Relaxed point defects in La2CuLiO2Se2 (P-4m2)

Each is one defect in a periodic cell, named by the atoms that it adds and removes. Nearby atoms may have rearranged, and its site needn't be the most stable one. Unless it was free, the lattice is the bulk crystal's, which may come from another functional.

La in place of one Se atom (Cu8La17Li8O16Se15, charge -4, atomic moments summing to 0.7 μB), loosely relaxed in r2SCAN:
64
Lattice="-8.1514 -8.1514 0 8.1514 -8.1514 0 0 -8.1514 8.8744" pbc="T T T"
O 0.002 -16.28 0
O 2.01 -14.26 0.034
O 0.005 -12.235 0.005
O 2.053 -6.117 0.011
O -0.011 -4.048 0.049
O -2.009 -14.264 0.053
La -4.084 -10.2 1.208
La 4.079 -10.188 1.197
La -0.001 -10.139 1.181
La -4.059 -6.116 1.179
La 4.054 -6.124 1.19
La -0.004 -2.04 1.217
La 0.005 -14.257 1.325
La 0 -6.105 1.264
Se 2.065 -16.461 2.793
Se -2.076 -16.436 2.809
Se -2.074 -12.129 2.849
Se -6.111 -12.244 2.931
Se 2.08 -12.165 2.851
Se 6.097 -12.249 2.933
Se -2.055 -8.135 2.923
Se 2.033 -8.145 2.929
Li -3.988 -16.24 4.404
Li -0.001 -16.183 4.374
Li 3.961 -16.22 4.405
Li -4.018 -12.289 4.417
Li 4.026 -12.284 4.426
Cu -6.139 -10.196 4.403
Cu -2.012 -10.178 4.379
Cu 2.008 -10.199 4.37
Cu 6.134 -10.188 4.395
Li -0.006 -8.118 4.401
Cu -1.971 -6.127 4.381
Cu 1.985 -6.114 4.367
Li -0.005 -4.114 4.395
Li -0.033 -12.327 4.473
Cu -1.88 -14.197 4.906
Cu 1.879 -14.052 4.854
Se -4.068 -10.191 5.831
Se 4.067 -10.192 5.832
Se -0.005 -18.436 5.865
Se -4.294 -14.272 5.915
Se 4.307 -14.267 5.929
Se -0.005 -10.103 5.861
Se 0.007 -6.11 5.891
La 0.054 -14.444 6.824
La -2.139 -16.373 7.531
La 2.136 -16.361 7.511
La 2.014 -20.403 7.639
La -6.152 -16.283 7.637
La 6.152 -16.273 7.642
La -2.064 -12.187 7.579
La 2.069 -12.193 7.58
La -2.011 -20.415 7.65
O -2.044 -18.361 8.837
O 2.046 -18.358 8.833
O -4.117 -16.301 8.85
O 4.109 -16.308 8.828
O -2.053 -14.258 8.836
O -2.041 -10.177 8.816
O 2.038 -10.166 8.822
O -4.045 -20.388 8.859
O 4.051 -20.379 8.853
O -0.013 -16.271 8.866

La in place of one Li atom (Cu8La17Li7O16Se16, charge +2), loosely relaxed in r2SCAN:
64
Lattice="-8.1514 -8.1514 0 8.1514 -8.1514 0 0 -8.1514 8.8744" pbc="T T T"
O 0.001 -16.303 0.028
O -6.105 -10.187 0
O 6.106 -10.188 0.006
O -4.079 -8.151 0.013
O 4.076 -8.15 0.023
O -6.104 -6.115 0.005
O 6.105 -6.115 0.001
La -0.002 -14.213 1.144
La 0.003 -2.091 1.145
La -4.058 -10.212 1.222
La 0.002 -10.176 1.203
La 4.051 -10.216 1.224
La -4.051 -6.092 1.221
La -0.001 -6.124 1.206
La 4.053 -6.083 1.226
Se -2.278 -16.302 2.885
Se 2.272 -16.307 2.882
Se -6.113 -12.249 2.941
Se -2.044 -12.205 2.939
Se 2.037 -12.207 2.942
Se 6.107 -12.247 2.94
Se -2.016 -8.152 2.942
Se 2.007 -8.152 2.945
La 0.003 -16.295 4.449
Cu -2.187 -14.095 4.45
Li -4.078 -12.225 4.431
Li 4.076 -12.226 4.432
Li -0.002 -12.1 4.368
Cu -5.972 -10.347 4.437
Cu -2.026 -10.17 4.439
Cu 2.019 -10.169 4.443
Li -0.002 -8.15 4.431
Cu -2.024 -6.131 4.436
Cu 2.019 -6.133 4.441
Li 0 -4.202 4.365
Cu 2.178 -14.092 4.453
Cu 5.976 -10.359 4.459
Li -3.961 -8.151 4.488
Li 3.96 -8.151 4.489
Se -4.097 -14.263 5.916
Se 4.094 -14.266 5.916
Se -4.061 -10.189 5.917
Se -0.003 -10.16 5.912
Se 4.055 -10.189 5.915
Se -0.003 -6.138 5.912
Se 0 -18.59 5.968
Se -0.002 -14.01 5.974
La -2.06 -20.405 7.654
La 2.06 -20.406 7.656
La -6.125 -16.302 7.662
La -2.089 -16.301 7.73
La 2.104 -16.297 7.723
La 6.136 -16.306 7.665
La -2.054 -12.197 7.655
La 2.061 -12.197 7.653
O 0.002 -16.301 8.837
O -0.002 -20.38 8.854
O -2.041 -18.349 8.869
O 2.041 -18.345 8.867
O -2.039 -14.254 8.867
O 2.04 -14.254 8.872
O -4.076 -12.229 8.87
O 0.001 -12.226 8.855
O 4.074 -12.225 8.871

La in place of one Li atom (Cu8La17Li7O16Se16, charge +1, atomic moments summing to 0.5 μB), loosely relaxed in r2SCAN:
64
Lattice="-8.1514 -8.1514 0 8.1514 -8.1514 0 0 -8.1514 8.8744" pbc="T T T"
O 0.003 -16.302 0.009
O 2.042 -14.271 0.013
O 2.037 -10.179 0.007
O 6.097 -10.164 0.038
O 4.074 -8.144 0.016
O -0.009 -4.082 0.01
O 4.039 -12.224 0.057
O -2.079 -6.108 0.08
La -4.034 -10.253 1.148
La 0.009 -14.216 1.159
La -0.004 -10.175 1.217
La -0.007 -6.122 1.233
La 4.063 -6.092 1.214
La 0.032 -2.088 1.159
La 4.052 -10.188 1.26
La -4.082 -6.134 1.264
Se -5.871 -8.457 2.689
Se -2.181 -16.265 2.948
Se -6.106 -12.311 2.932
Se -2.051 -12.219 2.946
Se 2.042 -12.15 2.961
Se 6.122 -12.206 2.956
Se -2.025 -8.164 2.951
Se 2.017 -8.158 2.957
La 0.209 -16.12 4.436
Cu 2.201 -14.037 4.437
Li -4.081 -12.235 4.433
Li -0.014 -12.202 4.428
Li 4.111 -12.18 4.432
Cu -5.971 -10.365 4.378
Cu -2.036 -10.179 4.441
Li -4.066 -8.156 4.429
Li -0.01 -8.156 4.434
Cu -2.025 -6.121 4.41
Cu 2.002 -6.147 4.439
Li 0.013 -4.164 4.382
Cu -2.198 -14.136 4.487
Cu 2.026 -10.155 4.476
Cu 6.066 -10.243 4.452
Li 3.985 -8.132 4.485
Se 0.027 -18.489 5.928
Se -4.152 -14.251 5.932
Se 4.109 -14.251 5.892
Se -4.076 -10.192 5.915
Se -0.02 -10.167 5.913
Se 4.09 -10.17 5.908
Se -0.019 -6.131 5.909
Se -0.282 -14.019 6.155
La -2.025 -20.408 7.612
La -6.116 -16.31 7.644
La 2.025 -12.235 7.611
La 2.059 -20.391 7.665
La -2.077 -16.269 7.704
La 2.089 -16.297 7.718
La 6.134 -16.307 7.658
La -2.097 -12.194 7.719
O -2.009 -18.358 8.823
O -4.076 -16.311 8.85
O 4.084 -12.265 8.808
O 2.045 -10.233 8.786
O -2.029 -22.42 8.871
O 0.008 -20.379 8.861
O -0.001 -16.298 8.861
O 2.032 -14.265 8.866

La in place of one Cu atom (Cu7La17Li8O16Se16, charge +2), loosely relaxed in r2SCAN:
64
Lattice="-8.1514 -8.1514 0 8.1514 -8.1514 0 0 -8.1514 8.8744" pbc="T T T"
O 2.034 -14.264 0.014
O 4.071 -12.221 0
O -6.116 -10.19 0.008
O 2.036 -10.186 0.007
O -4.081 -8.157 0.002
La -0.061 -14.266 1.14
La -4.027 -6.113 1.135
La -4.059 -10.216 1.217
La -0.02 -10.161 1.215
La 4.094 -10.163 1.216
La 0.006 -6.112 1.225
La 4.065 -6.112 1.22
La -0.021 -2.064 1.217
Se 2.036 -16.558 2.896
Se -2.059 -16.314 2.931
Se -2.059 -12.214 2.931
Se 6.13 -12.215 2.932
Se 2.035 -11.973 2.895
Se -2.02 -8.162 2.933
Se -6.117 -12.236 2.971
Se 2.035 -8.139 2.971
Cu -2.127 -14.264 4.333
Cu -1.961 -6.113 4.337
Li -0.18 -16.482 4.438
La 2.04 -14.265 4.389
Li -4.083 -12.236 4.433
Li -0.178 -12.045 4.436
Li 4.259 -12.048 4.442
Cu -2.04 -10.189 4.439
Cu 6.111 -10.188 4.438
Li -3.895 -8.333 4.439
Li 0.007 -8.14 4.435
Li 4.068 -8.141 4.434
Cu 2.033 -6.112 4.442
Li 0.006 -4.085 4.434
Cu 2.035 -18.432 4.554
Cu 2.036 -10.095 4.552
Se -0.017 -18.362 5.933
Se -4.078 -14.264 5.9
Se -4.062 -10.214 5.934
Se -0.018 -10.166 5.933
Se 4.09 -10.164 5.933
Se -0.002 -6.112 5.902
Se -0.223 -14.265 5.973
Se 4.297 -14.264 5.987
La -2.012 -20.356 7.649
La 2.038 -20.385 7.65
La 6.141 -16.326 7.648
La -6.114 -16.295 7.65
La -2.06 -16.316 7.652
La 2.041 -16.348 7.731
La -2.059 -12.21 7.651
La 2.04 -12.178 7.73
O 0.001 -20.374 8.873
O -2.04 -18.337 8.87
O -0.008 -16.296 8.867
O 4.082 -16.298 8.87
O -2.038 -14.263 8.865
O 2.037 -14.263 8.867
O 6.119 -14.265 8.852
O -0.008 -12.231 8.867
O 4.081 -12.23 8.869
O -2.039 -10.192 8.87
O 0.002 -8.157 8.873

La in place of one Cu atom (Cu7La17Li8O16Se16, charge +1, atomic moments summing to 0.5 μB), relaxed in r2SCAN:
64
Lattice="-8.1514 -8.1514 0 8.1514 -8.1514 0 0 -8.1514 8.8744" pbc="T T T"
O -2.015 -14.264 0.019
O 2.031 -14.265 0.002
O 0.013 -12.226 0.013
O 4.058 -12.218 0.002
O -8.138 -8.152 0.015
O -4.094 -8.158 0.002
O -2.044 -6.112 0.017
La -0.019 -14.264 1.185
La -4.073 -10.218 1.203
La -0.005 -10.154 1.209
La 4.078 -10.159 1.204
La -4.075 -6.112 1.165
La 0.003 -6.113 1.232
La 4.069 -6.113 1.227
La -0.006 -2.072 1.211
Se 2.029 -16.626 2.935
Se -2.074 -16.323 2.924
Se -2.073 -12.205 2.924
Se 6.137 -12.201 2.922
Se 2.029 -11.904 2.935
Se -2.014 -8.174 2.922
Se -6.118 -12.256 2.969
Se 2.033 -8.121 2.968
Cu -2.16 -14.263 4.322
Cu -1.948 -6.112 4.308
Cu -2.041 -18.334 4.439
Li -0.17 -16.475 4.431
La 2.091 -14.265 4.413
Li -4.089 -12.24 4.436
Li -0.169 -12.053 4.431
Li 4.263 -12.038 4.439
Cu -2.04 -10.193 4.439
Li -3.889 -8.34 4.437
Li 0.005 -8.138 4.435
Li 4.062 -8.137 4.437
Cu 2.031 -6.113 4.435
Li 0.005 -4.087 4.436
Cu 2.028 -18.451 4.564
Cu 2.029 -10.077 4.562
Se -0.032 -18.369 5.943
Se -4.108 -14.264 5.913
Se -0.282 -14.264 5.905
Se -4.056 -10.222 5.942
Se -0.031 -10.158 5.942
Se 4.095 -10.156 5.942
Se 0.017 -6.112 5.903
Se 4.39 -14.264 5.964
La 2.036 -20.385 7.639
La -6.116 -16.297 7.64
La -2.002 -20.369 7.668
La -2.065 -16.299 7.661
La 2.037 -16.318 7.692
La 6.151 -16.312 7.669
La -2.065 -12.228 7.661
La 2.036 -12.212 7.692
O -2.038 -18.334 8.872
O 2.034 -18.322 8.851
O -0.002 -16.286 8.86
O 4.075 -16.288 8.861
O 2.036 -14.265 8.863
O -0.002 -12.242 8.86
O 4.075 -12.241 8.861
O -2.038 -10.195 8.873
O 2.033 -10.207 8.852

Cu in place of one O atom (Cu9La16Li8O15Se16, charge +1), relaxed in r2SCAN:
64
Lattice="-8.1514 -8.1514 0 8.1514 -8.1514 0 0 -8.1514 8.8744" pbc="T T T"
O -1.995 -14.289 -0.001
O 1.994 -14.253 0.032
O -2.049 -10.179 0
O -4.111 -8.151 0.011
O -2.049 -6.123 0.001
O -1.995 -2.014 0
O 1.993 -2.049 0.032
Cu 7.204 -8.151 0.822
La -4.071 -10.196 1.225
La 4.103 -10.168 1.18
La 0.007 -10.129 1.215
La 0.008 -6.173 1.215
La -4.071 -6.107 1.224
La 4.104 -6.135 1.18
La 0.077 -13.959 1.397
La 0.077 -2.343 1.397
Se 2.014 -16.302 2.937
Se 2.039 -8.151 2.948
Se -2.075 -16.303 2.999
Se -6.085 -12.29 2.997
Se 6.111 -12.262 2.984
Se -2.041 -12.193 2.984
Se 2.066 -12.164 2.996
Se -2.036 -8.151 2.968
Li 0.004 -16.303 4.423
Cu 2.018 -14.264 4.409
Cu -2.044 -14.229 4.448
Li -4.069 -12.262 4.448
Li 4.082 -12.192 4.448
Cu -6.134 -10.191 4.408
Cu 6.107 -10.226 4.448
Li -4.11 -8.151 4.382
Li 0.021 -8.151 4.425
Cu -2.027 -6.13 4.45
Li 0.009 -12.172 4.475
Cu -2.027 -10.172 4.45
Cu 2.03 -10.141 4.488
Li 4.025 -8.151 4.456
Cu 2.029 -6.162 4.49
Li 0.009 -4.13 4.474
Se -0.004 -18.352 5.878
Se -4.081 -14.287 5.924
Se -0.004 -14.253 5.879
Se 4.057 -14.245 5.867
Se -4.094 -10.209 5.866
Se -0.004 -10.151 5.943
Se 4.07 -10.167 5.924
Se -0.005 -6.151 5.943
La 5.944 -16.303 7.367
La 2.055 -20.364 7.633
La -2.074 -16.303 7.634
La 2.019 -16.303 7.6
La 2.056 -12.242 7.634
La -2.028 -20.39 7.658
La -6.154 -16.303 7.74
La -2.028 -12.216 7.658
O 2.05 -18.321 8.848
O -0.01 -16.302 8.835
O 4.086 -16.303 8.778
O 2.05 -14.284 8.848
O 0.016 -20.306 8.864
O 0.017 -12.3 8.864
O -4.073 -12.22 8.865
O 4.079 -12.234 8.865

Cu in place of one O atom (Cu9La16Li8O15Se16, charge +3), loosely relaxed in r2SCAN:
64
Lattice="-8.1514 -8.1514 0 8.1514 -8.1514 0 0 -8.1514 8.8744" pbc="T T T"
O 0.002 -12.235 0.03
O -6.187 -10.098 0.007
O 6.307 -9.903 0.02
O 6.306 -6.4 0.019
O -6.186 -6.204 0.005
O 0.003 -4.065 0.032
Cu 6.245 -8.151 0.987
La -4.046 -10.189 1.197
La -0.005 -10.156 1.229
La 4.025 -10.205 1.22
La -4.045 -6.114 1.196
La -0.007 -6.147 1.228
La 4.025 -6.097 1.22
La 0.087 -14.067 1.396
La 0.087 -2.233 1.4
Se 1.988 -16.302 2.894
Se 2.066 -8.151 2.945
Se -6.101 -12.267 2.971
Se -2.024 -12.226 2.957
Se 2.05 -12.188 2.97
Se 6.127 -12.229 2.956
Se -2.057 -8.152 2.95
Se -1.997 -16.303 3.232
Li -4.146 -8.151 4.337
Cu 2.018 -14.256 4.39
Li -4.065 -12.247 4.42
Li 4.087 -12.207 4.419
Cu -6.133 -10.198 4.391
Cu -2.03 -10.192 4.412
Li 0.023 -8.152 4.383
Cu -2.031 -6.114 4.411
Cu -2.01 -18.435 4.523
Li 0.105 -16.303 4.519
Cu -2.012 -14.171 4.525
Li 0.014 -12.179 4.465
Cu 2.033 -10.162 4.463
Li 4.024 -8.151 4.47
Cu 2.031 -6.141 4.464
Li 0.013 -4.125 4.465
Se 4.05 -14.255 5.847
Se -4.102 -10.199 5.848
Se 0.04 -18.384 5.927
Se -4.082 -14.245 5.928
Se 0.04 -14.222 5.927
Se 4.07 -10.209 5.927
Se -0.005 -10.14 5.922
Se -0.005 -6.163 5.922
La 5.932 -16.304 7.183
La -5.948 -16.303 7.542
La 2.046 -20.388 7.645
La -1.982 -16.303 7.608
La 2.036 -16.303 7.646
La 2.046 -12.216 7.646
La -1.996 -20.393 7.663
La -1.997 -12.213 7.665
O -2.028 -18.356 8.847
O -4.048 -16.303 8.827
O 4.119 -16.302 8.836
O -2.027 -14.249 8.846
O 2.05 -18.349 8.872
O 0.011 -16.303 8.865
O 2.049 -14.255 8.873
O 4.112 -12.262 8.863
O -4.04 -12.192 8.863

Cu in place of one O atom (Cu9La16Li8O15Se16, charge -1), relaxed in r2SCAN:
64
Lattice="-8.1514 -8.1514 0 8.1514 -8.1514 0 0 -8.1514 8.8744" pbc="T T T"
O 4.069 -12.231 0.007
O -2.044 -10.182 0.003
O 6.108 -10.193 0.002
O 2.032 -10.15 0.022
O -4.085 -8.143 0.005
Cu -5.995 -6.121 0.011
O -1.997 -6.112 0.003
O 2.032 -2.074 0.02
La -4.085 -10.163 1.214
La 0 -10.201 1.221
La 4.067 -10.21 1.215
La 0.017 -6.112 1.231
La 4.068 -6.111 1.224
La 0.001 -2.022 1.22
La -0.139 -14.263 1.327
La -3.848 -6.11 1.482
Se 2.04 -16.285 2.936
Se 2.04 -12.24 2.935
Se -2.048 -16.294 2.966
Se -6.121 -12.221 2.977
Se -2.05 -12.233 2.967
Se 6.144 -12.19 2.978
Se -2.009 -8.184 2.977
Se 2.03 -8.153 2.979
Cu -2.034 -18.315 4.43
Cu 2.033 -18.288 4.407
Li -4.084 -16.28 4.438
Li 0.018 -16.29 4.421
Cu 2.043 -14.262 4.429
Li -4.086 -12.247 4.439
Li 0.017 -12.238 4.419
Li 4.065 -12.216 4.425
Cu -2.037 -10.212 4.428
Cu 2.033 -10.239 4.408
Li -4.087 -8.16 4.426
Cu -1.97 -6.111 4.437
Cu 2.027 -6.113 4.442
Li 0.012 -20.378 4.456
Cu -2.091 -14.265 4.481
Li 0.01 -8.147 4.455
Se -0.015 -18.313 5.903
Se -4.095 -14.264 5.913
Se 0.006 -14.263 5.897
Se 4.089 -14.263 5.871
Se -4.062 -10.181 5.888
Se -0.016 -10.214 5.899
Se 4.09 -10.195 5.887
Se 0.005 -6.112 5.919
La 2.029 -20.199 7.479
La -6.123 -16.485 7.472
La 2.037 -16.294 7.644
La 2.037 -12.234 7.643
La -2.024 -20.374 7.656
La -2.067 -16.289 7.669
La 6.128 -16.304 7.656
La -2.065 -12.237 7.669
O 6.071 -14.263 8.841
O -0.013 -20.371 8.867
O 0.001 -16.296 8.872
O 4.069 -16.3 8.869
O 2.042 -14.264 8.868
O 0.001 -12.231 8.871
O 4.069 -12.227 8.868
O -0.012 -8.156 8.866

Cu in place of one O atom (Cu9La16Li8O15Se16, charge +2, atomic moments summing to 0.5 μB), relaxed in r2SCAN:
64
Lattice="-8.1514 -8.1514 0 8.1514 -8.1514 0 0 -8.1514 8.8744" pbc="T T T"
O 1.997 -14.304 0.014
O 0.014 -12.211 0.009
O -6.156 -10.15 0.014
O 6.214 -10.011 0.023
O 6.215 -6.293 0.022
O 0.014 -4.092 0.008
Cu 6.638 -8.152 0.942
La -4.047 -10.196 1.211
La 0.009 -10.152 1.223
La 4.069 -10.165 1.195
La 0.009 -6.15 1.222
La -4.046 -6.105 1.213
La 4.07 -6.136 1.194
La 0.101 -14.045 1.383
La 0.1 -2.258 1.383
Se 2 -16.302 2.92
Se 2.05 -8.151 2.942
Se -6.093 -12.272 2.977
Se -2.022 -12.22 2.964
Se 2.059 -12.182 2.977
Se 6.129 -12.235 2.966
Se -2.044 -8.152 2.962
Se -2.076 -16.302 3.166
Cu 2.014 -14.257 4.397
Li -4.065 -12.258 4.425
Li 4.087 -12.196 4.426
Cu -6.138 -10.197 4.397
Cu -2.026 -10.191 4.422
Li -4.13 -8.151 4.353
Li 0.024 -8.151 4.4
Cu -2.026 -6.114 4.423
Li 0.047 -16.303 4.476
Cu -2.031 -14.187 4.506
Li 0.015 -12.18 4.466
Cu 6.121 -10.266 4.504
Cu 2.032 -10.158 4.47
Li 3.992 -8.151 4.487
Cu 2.032 -6.146 4.47
Li 0.015 -4.123 4.466
Se 4.054 -14.248 5.849
Se -4.098 -10.206 5.849
Se 0.02 -18.37 5.909
Se -4.091 -14.259 5.937
Se 0.02 -14.236 5.909
Se 4.061 -10.194 5.937
Se -0.004 -10.144 5.93
Se -0.004 -6.159 5.931
La 5.923 -16.304 7.248
La 2.058 -20.372 7.638
La -6.024 -16.302 7.633
La -2.027 -16.303 7.624
La 2.017 -16.303 7.614
La 2.058 -12.233 7.637
La -2.005 -20.406 7.669
La -2.006 -12.2 7.668
O 4.086 -16.302 8.772
O -2.03 -18.353 8.86
O 2.049 -18.336 8.857
O -4.07 -16.302 8.861
O -0.004 -16.303 8.854
O -2.03 -14.253 8.86
O 2.049 -14.269 8.857
O 4.105 -12.259 8.866
O -4.046 -12.194 8.868

Cu in place of one Se atom (Cu9La16Li8O16Se15, charge +1), loosely relaxed in r2SCAN:
64
Lattice="-8.1514 -8.1514 0 8.1514 -8.1514 0 0 -8.1514 8.8744" pbc="T T T"
O 0 -16.309 0.014
O -2.037 -14.269 0.012
O -4.072 -12.223 0.01
O -0.001 -12.22 0.011
O 4.076 -12.221 0.016
O -6.111 -10.186 0.018
O -2.044 -10.188 0.019
O 2.043 -10.19 0.018
O 6.107 -10.188 0.018
O -4.073 -8.158 0.02
O 4.077 -8.156 0.012
O -6.107 -6.116 0.004
La 0.003 -14.262 1.228
La -4.079 -10.195 1.244
La 0.004 -10.173 1.213
La 4.076 -10.195 1.245
La -4.065 -6.109 1.215
La -0.003 -6.113 1.194
La 4.063 -6.107 1.211
La 0.001 -2.058 1.214
Se -2.035 -16.302 2.993
Se 2.027 -16.279 2.994
Se 2.027 -12.251 2.996
Se -6.117 -12.228 2.966
Se -2.034 -12.227 2.994
Se 6.113 -12.231 2.967
Se 2.035 -8.151 2.964
Se -2.039 -8.148 2.967
Li 0 -20.377 4.44
Li -0.005 -16.399 4.375
Cu -2.096 -14.265 4.383
Cu 2.074 -14.265 4.405
Li -4.09 -12.216 4.448
Li 4.087 -12.224 4.447
Li -0.005 -12.132 4.375
Cu -6.114 -10.2 4.444
Cu 2.038 -10.178 4.445
Li -4.065 -8.156 4.447
Li 0.001 -8.155 4.439
Li 4.062 -8.164 4.448
Cu -2.038 -6.114 4.437
Cu 2.035 -6.114 4.431
Cu -2.045 -10.167 4.457
Cu 6.106 -10.211 4.455
Cu -0.012 -14.266 5.712
Se 0 -18.316 5.915
Se -4.036 -14.266 5.91
Se 4.039 -14.266 5.913
Se -4.082 -10.187 5.911
Se 0.001 -10.216 5.915
Se 4.071 -10.191 5.91
Se 0.004 -6.115 5.914
La -2.032 -20.383 7.671
La 2.036 -20.378 7.674
La -6.114 -16.304 7.67
La -2.063 -16.326 7.655
La 2.065 -16.333 7.657
La 6.122 -16.302 7.665
La -2.067 -12.203 7.661
La 2.072 -12.198 7.665
O -0.004 -16.29 8.828
O -2.031 -14.267 8.837
O 2.033 -14.267 8.835
O -0.003 -12.241 8.825

Cu in place of one Se atom (Cu9La16Li8O16Se15, charge -1), loosely relaxed in r2SCAN:
64
Lattice="-8.1514 -8.1514 0 8.1514 -8.1514 0 0 -8.1514 8.8744" pbc="T T T"
O 0.004 -16.306 0.015
O -2.019 -14.267 0.023
O 2.018 -14.267 0.025
O 0.001 -12.224 0.012
O 4.092 -8.152 0
O 2.062 -6.114 0.005
La -4.076 -10.194 1.211
La 0 -10.164 1.184
La 4.077 -10.197 1.209
La -4.092 -6.111 1.232
La 0 -6.113 1.19
La 4.096 -6.108 1.231
La 0 -2.067 1.186
La -0.004 -14.263 1.26
Se -6.135 -12.218 2.933
Se 6.129 -12.224 2.932
Se -2.023 -8.158 2.932
Se 2.019 -8.162 2.933
Se -2.071 -16.291 2.959
Se 2.05 -16.256 2.991
Se 2.051 -12.274 2.993
Se -2.069 -12.242 2.967
Li -0.001 -20.365 4.428
Cu 2.027 -18.315 4.399
Li 4.101 -16.273 4.434
Li -0.031 -16.21 4.441
Li -4.1 -12.251 4.433
Li -0.026 -12.32 4.443
Li 4.102 -12.258 4.434
Cu -2.041 -10.203 4.407
Cu 2.029 -10.215 4.4
Cu 6.11 -10.178 4.405
Li 0 -8.166 4.428
Li 4.055 -8.128 4.433
Cu -1.976 -6.114 4.383
Cu 1.971 -6.113 4.378
Cu -2.033 -14.258 4.831
Cu 2.045 -14.26 4.818
Se -0.004 -18.304 5.878
Se -4.276 -14.267 5.918
Cu 0.01 -14.265 5.935
Se 4.275 -14.266 5.929
Se -4.084 -10.187 5.874
Se -0.002 -10.227 5.877
Se 4.069 -10.193 5.874
Se -0.002 -6.114 5.895
La -6.122 -16.298 7.648
La -2.065 -16.272 7.598
La 2.079 -16.275 7.606
La -2.066 -12.256 7.602
La 2.084 -12.255 7.607
La -2.026 -20.382 7.665
La 2.029 -20.384 7.654
La 6.132 -16.302 7.66
O -0.001 -16.267 8.799
O 0.002 -12.264 8.796
O -4.06 -20.378 8.873
O -2.039 -18.324 8.854
O 2.038 -18.338 8.861
O -4.092 -16.293 8.868
O -2.05 -14.266 8.865
O -4.092 -12.24 8.866
O -2.038 -10.204 8.854
O 2.037 -10.189 8.86

Cu in place of one Se atom (Cu9La16Li8O16Se15, charge -3), loosely relaxed in r2SCAN:
64
Lattice="-8.1514 -8.1514 0 8.1514 -8.1514 0 0 -8.1514 8.8744" pbc="T T T"
O -2.014 -14.265 0.033
O 2.008 -14.265 0.033
O -0.003 -12.241 0.003
O 0 -8.201 0.066
O -2.112 -6.113 0.112
O 2.113 -6.111 0.126
O 0.001 -4.023 0.067
La 4.073 -10.19 1.15
La -0.007 -6.113 1.147
La -4.083 -10.19 1.151
La -0.002 -10.198 1.215
La -4.11 -6.116 1.247
La -0.005 -2.023 1.22
La -0.006 -14.273 1.3
La 4.115 -6.114 1.258
Se -2.082 -16.358 2.896
Se 2.077 -16.367 2.887
Se -2.08 -12.173 2.899
Se 2.076 -12.161 2.888
Se -6.116 -12.223 2.961
Se 6.105 -12.221 2.957
Se -2.045 -8.161 2.957
Se 2.036 -8.158 2.961
Li -4.048 -16.278 4.433
Li 4.048 -16.276 4.431
Li 0.003 -16.073 4.418
Li 0.007 -12.457 4.42
Li -4.049 -12.253 4.433
Li 4.048 -12.255 4.432
Cu -6.113 -10.181 4.422
Cu -2.048 -10.196 4.416
Cu 2.039 -10.198 4.423
Cu 6.103 -10.184 4.415
Li -0.003 -8.166 4.419
Cu -1.999 -6.115 4.397
Cu 2 -6.114 4.399
Li -0.004 -4.062 4.419
Cu -1.855 -14.259 4.715
Cu 1.87 -14.265 4.731
Se -0.002 -18.281 5.859
Se -4.223 -14.266 5.907
Se 4.227 -14.266 5.906
Se -4.079 -10.185 5.884
Se -0.001 -10.25 5.858
Se 4.073 -10.195 5.885
Se -0.003 -6.114 5.889
Cu 0.002 -14.266 6.195
La 2.035 -20.384 7.644
La -6.114 -16.297 7.645
La -1.989 -16.199 7.604
La 1.997 -16.196 7.608
La -1.989 -12.33 7.604
La 1.996 -12.331 7.603
La -2.037 -20.383 7.654
La 6.118 -16.302 7.663
O -2.033 -18.332 8.816
O 2.031 -18.336 8.813
O -4.09 -16.282 8.839
O 4.083 -16.284 8.847
O -4.092 -12.251 8.839
O 4.082 -12.247 8.847
O -2.03 -10.202 8.816
O 2.028 -10.195 8.813
O 0.002 -24.445 8.872

Cu in place of one Se atom (Cu9La16Li8O16Se15, charge -2, atomic moments summing to 0.5 μB), loosely relaxed in r2SCAN:
64
Lattice="-8.1514 -8.1514 0 8.1514 -8.1514 0 0 -8.1514 8.8744" pbc="T T T"
O -0.002 -16.292 0.002
O -2.016 -14.266 0.022
O 2.01 -14.266 0.02
O -0.004 -12.24 0.002
O 0.002 -8.161 0.014
O 0.002 -4.066 0.013
O -2.074 -6.113 0.065
O 2.079 -6.113 0.071
La -4.079 -10.185 1.182
La 0 -10.194 1.198
La 4.075 -10.192 1.181
La -4.105 -6.115 1.231
La -0.002 -6.114 1.196
La 4.1 -6.116 1.238
La 0 -2.034 1.2
La 0.001 -14.265 1.282
Se -2.076 -16.331 2.919
Se 2.071 -16.316 2.932
Se -6.128 -12.214 2.949
Se -2.077 -12.2 2.922
Se 2.072 -12.214 2.932
Se 6.122 -12.218 2.946
Se -2.029 -8.162 2.947
Se 2.022 -8.165 2.948
Li -0.002 -20.358 4.429
Cu 2.033 -18.319 4.413
Li -4.071 -16.283 4.427
Li 4.076 -16.28 4.43
Li -0.012 -16.105 4.419
Li -0.01 -12.425 4.42
Li 4.076 -12.251 4.431
Li -4.072 -12.247 4.429
Cu -2.042 -10.204 4.413
Cu 2.034 -10.212 4.412
Cu 6.109 -10.176 4.412
Li -0.002 -8.173 4.429
Cu -1.989 -6.114 4.39
Cu 1.982 -6.113 4.383
Cu -1.968 -14.261 4.802
Cu 1.971 -14.264 4.777
Se -0.002 -18.278 5.862
Se -4.249 -14.265 5.904
Se 4.239 -14.266 5.907
Se -0.002 -10.252 5.862
Se -4.08 -10.188 5.879
Se 4.072 -10.191 5.879
Se -0.004 -6.114 5.889
Cu 0.009 -14.266 6.066
La -2.023 -16.236 7.61
La 2.038 -16.235 7.611
La -2.023 -12.294 7.608
La 2.036 -12.295 7.61
La -2.033 -20.377 7.654
La 2.031 -20.378 7.654
La -6.118 -16.304 7.652
La 6.12 -16.308 7.655
O -2.036 -18.33 8.837
O 2.035 -18.334 8.839
O -4.09 -16.287 8.849
O -4.089 -12.243 8.849
O -2.034 -10.203 8.836
O 2.034 -10.196 8.839
O 4.087 -16.295 8.857
O 4.086 -12.235 8.859
